Relaxed crystal structures

AgZnGaPo3 (Cm), relaxed in r2SCAN+rVV10:
{"group": "Cm", "cell": {"a": 14.952, "b": 4.478, "c": 6.476, "beta": 115.53}, "sites": [["Ag", "2a", 0, 0, 0], ["Zn", "2a", 0.3315, 0, 0.3307], ["Ga", "2a", 0.665, 0, 0.6799], ["Po", "2a", 0.1704, 0, 0.429], ["Po", "2a", 0.4962, 0, 0.7307], ["Po", "2a", 0.8287, 0, 0.0878]]}

AgZnGaS3 (Cm), relaxed in r2SCAN+rVV10:
{"group": "Cm", "cell": {"a": 12.907, "b": 3.779, "c": 5.64, "beta": 116.08}, "sites": [["Ag", "2a", 0, 0, 0], ["Zn", "2a", 0.3326, 0, 0.351], ["Ga", "2a", 0.6637, 0, 0.6647], ["S", "2a", 0.1776, 0, 0.92], ["S", "2a", 0.4984, 0, 0.2992], ["S", "2a", 0.8184, 0, 0.5721]]}
